Relaxed surfaces of Co2SiB (P21)

Miller indices refer to the conventional cell with roughly a = 4.2 Å, b = 4.2 Å, c = 4.2 Å, beta = 89.0°. A slab's termination, or an adsorbate's site, needn't be the most stable one. Unless it was free, the lattice is the bulk crystal's, which may come from another functional.

A (101) slab (8 B, 16 Co and 8 Si atoms, net moment 9.6 μB), relaxed in r2SCAN:
32
Lattice="4.2382 0 0 0 5.7678 0 0 0 26.023" pbc="T T F"
Si 3.713 5.733 7.342
Co 1.614 0.359 7.865
Co 4.006 2.041 8.093
Si 0.84 3.968 8.096
B 1.994 2.282 8.621
Co 2.913 4.146 8.889
B 0.889 1.265 9.609
Co 3.029 0.709 9.906
Co 0.835 5.048 10.134
Co 1.838 2.827 10.716
B 2.965 4.612 10.864
Si 3.95 2.377 11.16
Si 1.781 0.715 11.709
Co 3.957 0.015 12.231
B 1.018 4.132 12.209
Co 2.923 3.616 12.91
Co 0.804 2.218 13.113
Co 1.838 0.051 13.792
B 3.137 1.701 13.814
Si 3.9 5.119 14.314
Si 1.83 3.456 14.863
B 0.845 1.222 15.159
Co 3.958 3.006 15.307
Co 2.954 0.786 15.889
Co 0.91 5.124 16.116
B 3.008 4.568 16.414
Co 0.794 1.687 17.134
B 4.114 3.551 17.402
Si 2.959 1.865 17.927
Co 1.887 3.793 17.93
Co 3.733 5.474 18.158
Si 1.594 0.101 18.681

A (001) slab (12 B, 24 Co and 12 Si atoms, net moment 11.4 μB), relaxed in r2SCAN:
48
Lattice="4.2382 0 0 0 8.3863 0 0 0 25.7776" pbc="T T F"
Si 0.432 5.917 6.044
Co 2.558 5.632 6.824
B 2.49 3.768 7.309
Co 0.398 4.296 7.629
Si 3.674 2.124 7.791
Co 0.441 6.921 8.079
B 0.665 0.475 8.328
Co 1.554 2.25 8.37
B 2.606 6.54 8.5
Co 2.712 0.129 8.808
Co 2.534 4.574 9.093
B 0.564 5.267 9.337
Co 3.571 2.267 10.101
Si 1.374 7.325 10.242
Co 3.526 6.473 10.327
Si 1.404 3.164 10.392
Si 3.504 0.299 11.084
Co 1.455 1.101 11.238
Si 3.494 4.42 11.177
Co 1.426 5.307 11.341
Co 0.446 3.059 12.419
B 2.72 6.553 12.423
Co 0.46 7.36 12.38
B 2.677 2.252 12.52
B 0.558 0.899 13.139
Co 2.565 0.093 13.241
B 0.601 4.985 13.236
Co 2.58 4.178 13.279
Co 3.545 6.231 14.318
Co 3.574 2.051 14.422
Si 1.375 7.118 14.482
Si 1.384 2.852 14.575
Co 1.407 5.065 15.332
Si 3.524 8.374 15.267
Si 3.493 4.213 15.417
Co 1.452 0.884 15.558
B 2.683 6.271 16.322
Co 0.414 6.964 16.566
Co 0.593 3.023 16.852
B 0.487 4.998 17.159
Co 3.673 0.902 17.289
B 2.784 2.677 17.331
Co 2.56 4.616 17.581
Si 1.555 1.028 17.868
Co 2.517 7.242 18.03
B 0.37 7.77 18.35
Co 0.439 5.906 18.835
Si 2.551 5.621 19.615

A (011) slab (8 B, 16 Co and 8 Si atoms, net moment 9.4 μB), relaxed in r2SCAN with the first 12 atoms held:
32
Lattice="4.1932 0 0 -0.2414 5.9677 0 0 0 25.5735" pbc="T T F"
Co 0.804 3.76 11.318
Co 2.79 5.248 11.252
Co 1.886 1.579 11.943
B 3.057 3.305 11.979
Si 3.874 0.836 12.596
B 1.619 5.299 12.977
Co 3.872 4.643 13.438
Si 1.043 2.937 13.487
Co 3.031 2.291 14.235
Co 1.046 0.803 14.302
Co 1.886 4.589 14.927
B 3.299 0.347 14.962
B 1.29 5.043 7.211
Si 0.683 2.892 7.444
Co 3.489 4.637 7.478
B 2.668 0.266 7.872
Co 0.642 0.693 8.164
Co 2.684 2.215 8.208
Co 1.571 4.45 9.033
Si 3.585 3.796 9.605
B 1.648 2.345 9.981
Co 3.877 1.693 10.451
Si 0.801 5.94 10.458
Si 3.911 3.876 15.557
B 1.864 2.245 15.929
Co 4.095 1.648 16.357
Si 1.048 5.888 16.611
Co 3.104 5.283 17.242
Co 1.053 3.688 17.297
B 3.136 3.303 17.607
Co 2.085 1.628 17.89
Si -0.017 1.682 18.637

A (10-2) slab (12 B, 24 Co and 12 Si atoms, net moment 9.8 μB), relaxed in r2SCAN with the first 21 atoms held:
48
Lattice="4.2382 0 0 0 9.5963 0 0 0 25.2877" pbc="T T F"
B 0.686 0.627 10.682
B 2.805 8.626 10.676
Co 3.674 3.865 10.934
Si 3.606 6.085 10.918
Co 2.664 1.401 10.953
Co 0.545 2.026 12.241
Si 1.487 6.939 12.275
Co 1.555 9.158 12.259
B 2.805 2.8 12.512
B 0.686 4.397 12.517
Si 3.606 0.258 12.754
Co 2.664 5.171 12.788
Co 3.674 7.635 12.77
Si 1.487 1.112 14.111
Co 1.555 3.332 14.095
Co 0.545 5.796 14.076
B 2.805 6.57 14.348
B 0.686 8.167 14.353
Co 3.674 1.809 14.606
Si 3.606 4.028 14.59
Co 2.664 8.941 14.624
B 1.665 5.872 8.301
B 3.905 3.534 8.443
Co 1.778 3.95 8.359
Si 2.706 1.883 8.519
Co 3.827 5.416 8.603
Si 1.482 9.307 8.618
B 0.594 7.185 8.657
Co 2.646 7.409 9.086
Co 3.621 9.555 9.069
Co 0.595 1.984 9.248
Co 1.504 5.527 10.364
Co 0.519 7.942 10.459
Si 1.569 3.342 10.653
Co 1.532 7.164 15.941
Co 0.545 9.546 15.869
Si 1.505 4.946 15.988
B 2.786 0.74 16.21
B 0.682 2.233 16.163
Co 2.613 3.025 16.379
Co 3.638 5.514 16.439
Si 3.583 7.755 16.64
Co 1.504 1.35 17.753
Co 0.737 3.769 17.764
B 2.998 4.257 17.807
Si 1.523 8.685 17.765
Co 3.612 9.546 18.059
Si 3.538 2.191 18.377
